Relaxed structures: F-43m ZnS(110) on I-42m Cu2CdSnS4(001)

3 cells of ZnS(110) on 2 of Cu2CdSnS4(001), with [001] along [100]; the film is strained by +3.5% and −2.4% in the plane and −0.9% along its normal. The learned potential PET-MAD placed the film on the substrate, for up to three pairs of terminations. DFT then relaxed up to 6 Å on each side of the interface, with the rest of the substrate held and the rest of the film rigid, and the same atoms of each slab alone.

The interface (10 Cd, 20 Cu, 70 S, 10 Sn and 30 Zn atoms), relaxed in r2SCAN+rVV10:
140
Lattice="5.559 0 0 0 11.1179 0 0 0 60.48" pbc="T T F"
Cu 0.001 2.786 7.905
Cu 0.001 8.345 7.905
S 4.006 1.345 7.984
S 1.565 4.215 7.984
S 4.006 6.905 7.984
S 1.565 9.774 7.984
Cd 0.002 -0.001 9.49
Sn 2.784 2.78 9.519
Cd 0.002 5.559 9.49
Sn 2.784 8.339 9.519
S 1.438 1.434 11.046
S 4.131 4.121 11.046
S 1.438 6.993 11.046
S 4.131 9.68 11.046
Cu 0.003 2.775 12.221
Cu 2.784 5.553 12.218
Cu 0.003 8.334 12.221
Cu 2.784 11.112 12.218
S 4.217 1.342 13.418
S 1.342 4.217 13.418
S 4.217 6.901 13.418
S 1.342 9.776 13.418
Sn 0 0 14.938
Cd 2.78 2.78 14.938
Sn 0 5.559 14.938
Cd 2.78 8.338 14.938
S 1.342 1.342 16.458
S 4.217 4.217 16.458
S 1.342 6.901 16.458
S 4.217 9.776 16.458
Cu 2.78 0 17.652
Cu 0 2.78 17.652
Cu 2.78 5.559 17.652
Cu 0 8.338 17.652
S 4.122 1.437 18.846
S 1.437 4.122 18.846
S 4.122 6.996 18.846
S 1.437 9.681 18.846
Cd 0 0 20.366
Sn 2.78 2.78 20.366
Cd 0 5.559 20.366
Sn 2.78 8.338 20.366
S 1.437 1.437 21.886
S 4.122 4.122 21.886
S 1.437 6.996 21.886
S 4.122 9.681 21.886
Cu 2.78 0 23.08
Cu 0 2.78 23.08
Cu 2.78 5.559 23.08
Cu 0 8.338 23.08
S 4.217 1.342 24.275
S 1.342 4.217 24.275
S 4.217 6.901 24.275
S 1.342 9.776 24.275
Sn 0 0 25.794
Cd 2.78 2.78 25.794
Sn 0 5.559 25.794
Cd 2.78 8.338 25.794
S 1.342 1.342 27.314
S 4.217 4.217 27.314
S 1.342 6.901 27.314
S 4.217 9.776 27.314
Cu 0.04 2.819 28.493
Cu 2.78 5.558 28.527
Cu 5.514 8.295 28.501
Cu 2.774 11.111 28.501
S 4.139 1.456 29.631
S 1.416 9.655 29.646
S 1.399 4.168 29.755
S 4.149 6.951 29.764
Cd 0.026 0.03 31.156
Sn 2.776 2.749 31.16
Sn 2.759 8.348 31.186
Cd 0.022 5.584 31.41
S 3.986 9.845 32.636
S 1.628 1.282 32.693
S 4.004 4.084 32.789
S 1.568 7.021 32.851
Cu 5.515 2.555 33.194
Cu 0.046 8.511 33.287
S 5.07 1.75 35.448
S 5.23 5.479 35.462
S 5.228 9.124 35.553
Zn 3.919 3.68 35.746
Zn 3.95 10.96 35.814
Zn 4.014 7.271 35.963
Zn 0.887 1.744 37.308
S 2.305 3.591 37.381
Zn 0.901 5.438 37.383
Zn 0.955 9.143 37.449
S 2.313 11.014 37.407
S 2.327 7.282 37.467
S 5.12 1.739 39.271
Zn 3.684 3.573 39.283
S 5.105 5.424 39.302
Zn 3.722 7.282 39.337
S 5.1 9.154 39.314
Zn 3.699 11.02 39.302
Zn 0.915 1.732 41.177
S 2.318 3.585 41.176
Zn 0.915 5.438 41.177
S 2.318 7.291 41.176
Zn 0.915 9.144 41.177
S 2.318 10.997 41.176
S 5.098 1.732 43.058
Zn 3.695 3.585 43.058
S 5.098 5.438 43.058
Zn 3.695 7.291 43.058
S 5.098 9.144 43.058
Zn 3.695 10.997 43.058
Zn 0.915 1.732 44.939
S 2.318 3.585 44.939
Zn 0.915 5.438 44.939
S 2.318 7.291 44.939
Zn 0.915 9.144 44.939
S 2.318 10.997 44.939
S 5.098 1.732 46.82
Zn 3.695 3.585 46.821
S 5.098 5.438 46.82
Zn 3.695 7.291 46.821
S 5.098 9.144 46.82
Zn 3.695 10.997 46.821
Zn 0.927 1.738 48.671
S 2.337 3.591 48.719
Zn 0.927 5.444 48.671
S 2.337 7.297 48.719
Zn 0.927 9.15 48.671
S 2.337 11.003 48.719
S 5.096 1.743 50.559
S 5.096 5.449 50.559
S 5.096 9.155 50.559
Zn 3.689 3.596 50.666
Zn 3.689 7.302 50.666
Zn 3.689 11.008 50.666
Zn 1.296 1.747 51.994
Zn 1.296 5.453 51.994
Zn 1.296 9.159 51.994
S 2.398 3.599 52.575
S 2.398 7.305 52.575
S 2.398 11.011 52.575

The strained slab of F-43m ZnS(110) alone (30 S and 30 Zn atoms), relaxed in r2SCAN+rVV10:
60
Lattice="5.559 0 0 0 11.1179 0 0 0 30.24" pbc="T T F"
S 5.171 1.733 6.543
S 5.17 5.438 6.543
S 5.17 9.145 6.544
Zn 4.067 3.586 7.124
Zn 4.067 7.292 7.125
Zn 4.067 10.998 7.125
Zn 0.903 1.729 8.451
Zn 0.902 5.436 8.451
Zn 0.903 9.142 8.452
S 2.309 3.582 8.56
S 2.309 7.289 8.56
S 2.309 10.995 8.56
S 5.111 1.724 10.4
Zn 3.7 3.577 10.445
S 5.109 5.43 10.401
Zn 3.7 7.284 10.445
S 5.11 9.137 10.401
Zn 3.7 10.989 10.445
Zn 0.907 1.718 12.298
S 2.31 3.571 12.298
Zn 0.907 5.424 12.298
S 2.31 7.277 12.298
Zn 0.907 9.13 12.298
S 2.31 10.983 12.298
S 5.09 1.718 14.179
Zn 3.687 3.571 14.179
S 5.09 5.424 14.179
Zn 3.687 7.277 14.179
S 5.09 9.13 14.179
Zn 3.687 10.983 14.179
Zn 0.907 1.718 16.061
S 2.31 3.571 16.06
Zn 0.907 5.424 16.061
S 2.31 7.277 16.06
Zn 0.907 9.13 16.061
S 2.31 10.983 16.06
S 5.09 1.718 17.941
Zn 3.687 3.571 17.942
S 5.09 5.424 17.941
Zn 3.687 7.277 17.942
S 5.09 9.13 17.941
Zn 3.687 10.983 17.942
Zn 0.919 1.724 19.792
S 2.329 3.578 19.84
Zn 0.919 5.43 19.792
S 2.329 7.284 19.84
Zn 0.919 9.136 19.792
S 2.329 10.989 19.84
S 5.088 1.729 21.681
S 5.088 5.435 21.681
S 5.088 9.141 21.681
Zn 3.681 3.582 21.787
Zn 3.681 7.288 21.787
Zn 3.681 10.994 21.787
Zn 1.288 1.733 23.116
Zn 1.288 5.439 23.116
Zn 1.288 9.145 23.116
S 2.391 3.585 23.697
S 2.391 7.291 23.697
S 2.391 10.997 23.697
